Relaxed structures: Zr5Ge3N

One point defect at a time was put into Zr5Ge3N: N vacancy; Zr-on-Ge antisite. The perfect cell has 36 atoms. Its lattice was held, and the atoms relaxed.

A neutral N vacancy in Zr5Ge3N (P63/mcm), 36-atom cell, relaxed in r2SCAN:
{"group": "P-31m", "cell": {"a": 7.996, "c": 11.319}, "sites": [["Ge", "6k", 0, 0.3962, 0.8765], ["Ge", "6k", 0, 0.4042, 0.3752], ["N", "1b", 0, 0, 0.5], ["N", "2e", 0, 0, 0.2439], ["Zr", "2c", "1/3", "2/3", 0], ["Zr", "2d", "1/3", "2/3", 0.5], ["Zr", "4h", "1/3", "2/3", 0.249], ["Zr", "6k", 0, 0.2323, 0.6251], ["Zr", "6k", 0, 0.2396, 0.1303]]}

A neutral N vacancy in Zr5Ge3N (P63/mcm), 36-atom cell, relaxed in PBEsol:
{"group": "P-31m", "cell": {"a": 7.934, "c": 11.202}, "sites": [["Ge", "6k", 0, 0.3966, 0.8764], ["Ge", "6k", 0, 0.4048, 0.3753], ["N", "1b", 0, 0, 0.5], ["N", "2e", 0, 0, 0.2434], ["Zr", "2c", "1/3", "2/3", 0], ["Zr", "2d", "1/3", "2/3", 0.5], ["Zr", "4h", "1/3", "2/3", 0.2492], ["Zr", "6k", 0, 0.2313, 0.6256], ["Zr", "6k", 0, 0.2394, 0.1296]]}

A neutral Zr-on-Ge antisite in Zr5Ge3N (P63/mcm), 36-atom cell, relaxed in r2SCAN:
{"group": "Amm2", "cell": {"a": 11.319, "b": 13.849, "c": 7.996}, "sites": [["Ge", "2b", 0.5, 0, 0.5984], ["Ge", "4c", 0.2363, 0, 0.41], ["Ge", "4d", 0, 0.2012, 0.2015], ["Ge", "4e", 0.5, 0.2019, 0.2014], ["Ge", "8f", 0.2552, 0.2014, 0.7992], ["N", "4c", 0.1273, 0, 0.0002], ["N", "4c", 0.3758, 0, 0.0037], ["Zr", "2a", 0, 0, 0.2185], ["Zr", "2a", 0, 0, 0.5825], ["Zr", "2b", 0.5, 0, 0.2299], ["Zr", "4c", 0.2536, 0, 0.7723], ["Zr", "4d", 0, 0.1137, 0.8827], ["Zr", "4e", 0.5, 0.117, 0.8844], ["Zr", "8f", 0.1264, 0.1712, 0.4993], ["Zr", "8f", 0.2518, 0.1159, 0.1166], ["Zr", "8f", 0.3761, 0.1645, 0.4996]]}

A neutral Zr-on-Ge antisite in Zr5Ge3N (P63/mcm), 36-atom cell, relaxed in PBEsol:
{"group": "Amm2", "cell": {"a": 11.202, "b": 13.743, "c": 7.934}, "sites": [["Ge", "2b", 0.5, 0, 0.5981], ["Ge", "4c", 0.2379, 0, 0.4096], ["Ge", "4d", 0, 0.2015, 0.2021], ["Ge", "4e", 0.5, 0.2023, 0.2019], ["Ge", "8f", 0.2548, 0.2019, 0.7988], ["N", "4c", 0.127, 0, 0.9985], ["N", "4c", 0.3758, 0, 0.0034], ["Zr", "2a", 0, 0, 0.2185], ["Zr", "2a", 0, 0, 0.5825], ["Zr", "2b", 0.5, 0, 0.2303], ["Zr", "4c", 0.2544, 0, 0.772], ["Zr", "4d", 0, 0.1139, 0.8834], ["Zr", "4e", 0.5, 0.1166, 0.8852], ["Zr", "8f", 0.1263, 0.1709, 0.4997], ["Zr", "8f", 0.2511, 0.1156, 0.1163], ["Zr", "8f", 0.376, 0.1647, 0.4998]]}
